Relaxed structures from a DFT study of Ce in place of Al at the 180° domain wall on (10-10) in wurtzite AlN

They can include metastable forms and reference structures, such as a clean host or a free molecule. Learned potentials proposed many of the starting structures, and made any amorphous part.

The defect with the wall at one place (Al107CeN108, charge +1), relaxed in r2SCAN+rVV10:
216
Lattice="9.9454 0 0 0 9.3111 0 -0.0006 1.5534 24.2525" pbc="T T T"
N 2.729 2.241 0.939
Al 4.647 2.241 0.943
N 7.699 2.241 0.937
Al 9.619 2.241 0.936
N 2.729 5.347 0.939
Al 4.647 5.347 0.943
N 7.699 5.346 0.937
Al 9.619 5.347 0.937
N 2.728 8.449 0.941
Al 4.647 8.449 0.944
N 7.699 8.449 0.939
Al 9.619 8.449 0.94
N 0.258 0.691 1.802
Al 2.144 0.69 1.794
N 5.231 0.69 1.81
Al 7.117 0.69 1.794
N 0.258 3.794 1.795
Al 2.145 3.794 1.79
N 5.231 3.794 1.807
Al 7.116 3.794 1.791
N 0.258 6.897 1.803
Al 2.144 6.897 1.795
N 5.231 6.898 1.811
Al 7.116 6.897 1.795
N 2.735 0.691 3.595
Al 4.629 0.691 3.596
N 7.707 0.691 3.596
Al 9.602 0.692 3.586
N 2.737 3.794 3.588
Al 4.629 3.794 3.592
N 7.706 3.794 3.592
Al 9.6 3.794 3.575
N 2.735 6.897 3.596
Al 4.629 6.897 3.596
N 7.707 6.897 3.596
Al 9.602 6.896 3.587
Al 2.147 2.246 4.472
N 5.221 2.244 4.488
Al 7.116 2.244 4.476
N 0.248 2.25 4.469
N 0.248 5.338 4.469
Al 2.147 5.342 4.472
N 5.221 5.344 4.488
Al 7.116 5.344 4.476
N 0.249 8.45 4.472
Al 2.146 8.45 4.476
N 5.22 8.45 4.491
Al 7.117 8.45 4.477
Al 9.596 2.26 6.242
Al 9.596 5.328 6.242
Al 9.603 8.45 6.247
N 2.734 2.249 6.27
Al 4.629 2.247 6.269
N 7.701 2.247 6.279
N 2.734 5.339 6.271
Al 4.629 5.342 6.269
N 7.701 5.341 6.279
N 2.729 8.45 6.28
Al 4.627 8.45 6.273
N 7.706 8.45 6.278
N 0.243 0.713 7.113
Al 2.139 0.701 7.145
N 0.243 6.875 7.113
Al 2.139 6.887 7.145
N 5.219 0.693 7.172
Al 7.111 0.692 7.153
N 0.242 3.794 7.176
Al 2.143 3.794 7.163
N 5.214 3.794 7.182
Al 7.11 3.794 7.168
N 5.219 6.895 7.172
Al 7.111 6.896 7.153
N 2.734 0.722 8.945
Al 4.615 0.716 8.946
Al 9.596 0.723 8.87
N 2.734 6.867 8.945
Al 4.615 6.873 8.946
Al 9.596 6.866 8.87
N 7.695 0.68 8.97
N 2.718 3.794 8.968
Al 4.622 3.794 8.965
N 7.704 3.794 8.973
Al 9.598 3.794 8.959
N 7.695 6.909 8.97
N 0.332 8.45 9.596
Al 2.208 8.45 9.774
Al 7.007 8.45 9.813
N 0.226 2.225 9.877
Al 2.133 2.247 9.859
N 5.218 2.245 9.872
Al 7.109 2.242 9.854
Al 2.133 5.342 9.858
N 5.218 5.344 9.872
Al 7.109 5.347 9.854
N 0.226 5.364 9.877
N 5.125 8.45 9.852
N 2.743 2.273 11.647
N 2.743 5.316 11.647
N 7.696 2.224 11.662
Al 4.613 2.273 11.662
Al 9.586 2.303 11.681
Al 4.613 5.316 11.662
Al 9.586 5.286 11.681
N 7.696 5.365 11.662
Ce 9.657 8.45 11.678
N 2.62 8.45 11.662
Al 4.583 8.45 11.669
N 7.427 8.45 11.655
Al 2.14 3.795 12.544
N 5.222 3.795 12.548
Al 7.13 3.795 12.543
Al 6.992 6.865 12.541
Al 6.992 10.035 12.541
N 0.222 3.795 12.561
Al 2.261 6.832 12.6
N 5.087 6.883 12.571
N 5.087 10.017 12.571
Al 2.261 10.068 12.6
N 0.344 0.909 12.674
N 0.344 6.68 12.674
Al 0.332 3.795 14.448
N 2.253 3.795 14.421
Al 5.327 3.795 14.437
N 7.248 3.795 14.411
N 7.202 6.894 14.398
N 7.202 10.007 14.398
Al 0.412 6.849 14.523
N 2.321 6.896 14.47
Al 5.273 6.892 14.462
N 2.321 10.004 14.47
Al 5.273 10.008 14.462
Al 0.412 10.051 14.523
Al 7.811 2.239 15.29
Al 2.859 2.267 15.324
N 4.738 2.26 15.315
N 9.7 2.258 15.34
Al 2.859 5.323 15.324
N 4.738 5.329 15.315
N 9.7 5.332 15.34
Al 7.811 5.351 15.29
Al 2.871 8.45 15.339
N 4.743 8.45 15.324
Al 7.803 8.45 15.265
N 9.714 8.45 15.262
N 2.252 2.249 17.103
Al 5.335 2.247 17.112
N 7.226 2.243 17.083
Al 0.356 2.255 17.13
Al 0.356 5.335 17.13
N 2.252 5.341 17.103
Al 5.335 5.343 17.112
N 7.226 5.347 17.083
Al 0.351 8.45 17.105
N 2.244 8.45 17.104
Al 5.345 8.45 17.114
N 7.24 8.45 17.07
Al 2.844 3.795 18.006
N 4.739 3.795 17.993
Al 7.81 3.795 17.987
N 9.706 3.795 18.007
Al 2.841 6.897 17.996
N 4.74 6.899 17.984
Al 7.814 6.898 17.981
N 9.711 6.9 17.982
Al 2.841 10.004 17.996
N 4.74 10.002 17.983
Al 7.814 10.003 17.981
N 9.711 10.001 17.982
Al 0.352 3.795 19.796
N 2.249 3.795 19.785
Al 5.326 3.795 19.788
N 7.221 3.795 19.773
Al 0.352 6.9 19.783
N 2.249 6.898 19.777
Al 5.326 6.898 19.783
N 7.223 6.9 19.766
Al 0.352 10.001 19.783
N 2.25 10.003 19.777
Al 5.326 10.003 19.783
N 7.223 10.002 19.766
Al 2.842 2.242 20.67
N 4.736 2.242 20.667
Al 7.814 2.242 20.662
N 9.707 2.24 20.668
Al 2.842 5.348 20.67
N 4.736 5.348 20.667
Al 7.814 5.348 20.662
N 9.707 5.35 20.667
Al 2.842 8.451 20.666
N 4.736 8.451 20.665
Al 7.814 8.451 20.66
N 9.708 8.451 20.664
N 7.213 2.242 22.45
N 7.213 5.348 22.449
N 7.213 8.451 22.448
Al 0.354 2.241 22.465
N 2.24 2.242 22.456
Al 5.327 2.242 22.466
Al 0.354 5.349 22.465
N 2.24 5.348 22.456
Al 5.327 5.348 22.465
Al 0.354 8.451 22.463
N 2.241 8.451 22.453
Al 5.327 8.451 22.464
Al 2.825 3.795 23.317
N 4.745 3.795 23.321
Al 7.796 3.795 23.313
N 9.715 3.795 23.316
Al 2.826 6.9 23.317
N 4.745 6.9 23.321
Al 7.796 6.9 23.313
N 9.715 6.9 23.317
Al 2.825 10.002 23.319
N 4.744 10.002 23.322
Al 7.797 10.002 23.315
N 9.715 10.002 23.32

The defect with the wall at one place (Al107CeN108, charge +1), relaxed in r2SCAN+rVV10:
216
Lattice="9.9454 0 0 0 9.3111 0 -0.0006 1.5534 24.2525" pbc="T T T"
N 2.731 2.241 0.938
Al 4.649 2.241 0.941
N 7.702 2.241 0.938
Al 9.621 2.241 0.937
N 2.731 5.347 0.938
Al 4.649 5.346 0.942
N 7.701 5.346 0.938
Al 9.62 5.347 0.938
N 2.73 8.449 0.94
Al 4.649 8.449 0.943
N 7.701 8.449 0.94
Al 9.62 8.449 0.942
N 0.26 0.691 1.804
Al 2.147 0.69 1.794
N 5.233 0.69 1.81
Al 7.119 0.691 1.795
N 0.261 3.794 1.796
Al 2.147 3.794 1.789
N 5.233 3.794 1.806
Al 7.118 3.794 1.792
N 0.26 6.897 1.804
Al 2.147 6.897 1.794
N 5.233 6.897 1.81
Al 7.119 6.897 1.796
N 2.738 0.691 3.595
Al 4.631 0.691 3.596
N 7.71 0.691 3.597
Al 9.604 0.692 3.587
N 2.74 3.794 3.588
Al 4.632 3.794 3.592
N 7.709 3.794 3.593
Al 9.602 3.794 3.576
N 2.738 6.897 3.596
Al 4.631 6.897 3.596
N 7.71 6.897 3.598
Al 9.604 6.896 3.588
Al 2.15 2.246 4.472
N 5.223 2.244 4.488
Al 7.119 2.244 4.478
N 0.251 2.25 4.471
N 0.251 5.337 4.471
Al 2.15 5.342 4.472
N 5.223 5.344 4.488
Al 7.119 5.344 4.478
N 0.252 8.45 4.473
Al 2.149 8.45 4.476
N 5.222 8.45 4.491
Al 7.12 8.45 4.479
Al 9.599 2.261 6.243
Al 9.599 5.328 6.244
Al 9.605 8.45 6.247
N 2.737 2.25 6.271
Al 4.632 2.247 6.269
N 7.704 2.247 6.282
N 2.737 5.339 6.271
Al 4.632 5.341 6.269
N 7.704 5.341 6.282
N 2.732 8.45 6.281
Al 4.63 8.45 6.273
N 7.709 8.45 6.281
N 0.246 0.714 7.114
Al 2.143 0.701 7.145
N 0.246 6.875 7.114
Al 2.143 6.887 7.145
N 5.223 0.693 7.172
Al 7.115 0.692 7.157
N 0.245 3.794 7.18
Al 2.146 3.794 7.164
N 5.217 3.794 7.183
Al 7.113 3.794 7.173
N 5.223 6.895 7.172
Al 7.115 6.896 7.157
N 2.737 0.723 8.944
Al 4.617 0.717 8.945
Al 9.598 0.725 8.868
N 2.737 6.866 8.944
Al 4.617 6.872 8.945
Al 9.598 6.864 8.868
N 7.699 0.679 8.976
N 2.721 3.794 8.969
Al 4.624 3.794 8.964
N 7.707 3.794 8.978
Al 9.599 3.794 8.963
N 7.699 6.91 8.977
N 0.339 8.45 9.592
Al 2.217 8.45 9.776
N 5.124 8.45 9.849
Al 7.005 8.45 9.822
N 0.229 2.224 9.883
Al 2.139 2.247 9.863
N 5.221 2.245 9.871
Al 7.114 2.242 9.866
Al 2.139 5.342 9.863
N 5.221 5.344 9.871
Al 7.114 5.347 9.866
N 0.229 5.364 9.883
N 7.694 2.227 11.673
N 2.738 2.269 11.651
Al 4.618 2.267 11.656
Al 9.594 2.304 11.685
N 2.738 5.32 11.651
Al 4.618 5.322 11.656
Al 9.594 5.285 11.685
N 7.694 5.362 11.672
Al 4.597 8.45 11.666
N 2.614 8.45 11.663
N 7.423 8.45 11.663
Ce 9.644 8.45 11.656
N 0.241 3.795 12.592
Al 2.134 3.795 12.571
N 5.222 3.795 12.57
Al 7.109 3.795 12.572
Al 2.216 6.832 12.61
N 5.123 6.882 12.58
Al 7.001 6.865 12.585
N 5.123 10.018 12.58
Al 7.001 10.035 12.586
Al 2.217 10.068 12.61
N 0.339 0.902 12.71
N 0.338 6.688 12.709
N 7.708 6.897 14.34
N 7.708 10.004 14.34
N 2.733 3.795 14.362
Al 4.626 3.795 14.377
N 7.714 3.795 14.355
Al 9.6 3.795 14.402
N 2.745 6.893 14.402
Al 4.617 6.893 14.41
N 2.745 10.008 14.402
Al 4.617 10.007 14.41
Al 9.596 6.846 14.459
Al 9.596 10.055 14.459
N 5.216 2.249 15.239
Al 7.129 2.25 15.24
N 5.216 5.341 15.239
Al 7.129 5.339 15.24
N 0.225 8.45 15.228
Al 2.153 8.45 15.249
N 5.221 8.45 15.235
Al 7.134 8.45 15.232
N 0.231 2.271 15.299
Al 2.152 2.254 15.264
N 0.231 5.318 15.299
Al 2.152 5.336 15.264
N 2.267 2.247 17.129
Al 5.316 2.245 17.127
N 7.237 2.243 17.107
N 2.267 5.343 17.129
Al 5.316 5.345 17.127
N 7.237 5.346 17.107
Al 0.337 8.45 17.135
N 2.252 8.45 17.113
Al 5.322 8.45 17.123
N 7.244 8.45 17.101
Al 0.348 2.254 17.166
Al 0.348 5.336 17.166
Al 2.852 3.795 17.995
N 4.736 3.795 17.987
Al 7.815 3.795 17.984
N 9.699 3.795 18.017
Al 2.845 6.901 17.983
N 4.733 6.901 17.979
Al 7.817 6.898 17.979
N 9.703 6.9 17.991
Al 2.845 10 17.983
N 4.733 10 17.979
Al 7.817 10.003 17.979
N 9.703 10.001 17.99
Al 0.356 3.795 19.805
N 2.252 3.795 19.781
Al 5.329 3.795 19.787
N 7.222 3.795 19.773
Al 0.356 6.901 19.791
N 2.252 6.9 19.773
Al 5.328 6.899 19.782
N 7.223 6.899 19.768
Al 0.356 10 19.79
N 2.252 10.001 19.773
Al 5.328 10.002 19.782
N 7.223 10.002 19.767
Al 2.842 2.241 20.665
N 4.737 2.241 20.663
Al 7.814 2.242 20.661
N 9.709 2.239 20.67
Al 2.842 5.349 20.665
N 4.737 5.348 20.663
Al 7.814 5.348 20.661
N 9.709 5.351 20.67
Al 2.842 8.451 20.663
N 4.737 8.451 20.662
Al 7.813 8.451 20.66
N 9.708 8.451 20.667
N 7.214 5.348 22.45
N 7.214 8.451 22.449
Al 0.356 2.241 22.467
N 2.243 2.242 22.453
Al 5.329 2.242 22.463
N 7.214 2.242 22.45
Al 0.356 5.349 22.467
N 2.243 5.348 22.453
Al 5.329 5.348 22.463
Al 0.356 8.451 22.465
N 2.242 8.451 22.451
Al 5.329 8.451 22.462
Al 2.827 3.795 23.315
N 4.746 3.795 23.318
Al 7.798 3.795 23.313
N 9.717 3.795 23.317
Al 2.828 6.9 23.316
N 4.746 6.9 23.319
Al 7.798 6.9 23.314
N 9.716 6.9 23.319
Al 2.827 10.002 23.317
N 4.746 10.002 23.32
Al 7.798 10.002 23.316
N 9.717 10.002 23.321
